Relaxed crystal structures

LiTaO2 (P63/mmc), relaxed in r2SCAN:
{"group": "P6_3/mmc", "cell": {"a": 2.873, "c": 10.843}, "sites": [["Li", "2a", 0, 0, 0], ["Ta", "2b", 0, 0, 0.25], ["O", "4f", "1/3", "2/3", 0.6256]]}
